Relaxed crystal structures

Li2UZrSe4 (R-3m), relaxed in r2SCAN:
{"group": "R-3m", "cell": {"a": 3.895, "c": 40.008}, "sites": [["U", "3a", 0, 0, 0], ["Zr", "3b", 0, 0, 0.5], ["Li", "6c", 0, 0, 0.2502], ["Se", "6c", 0, 0, 0.1268], ["Se", "6c", 0, 0, 0.3792]]}
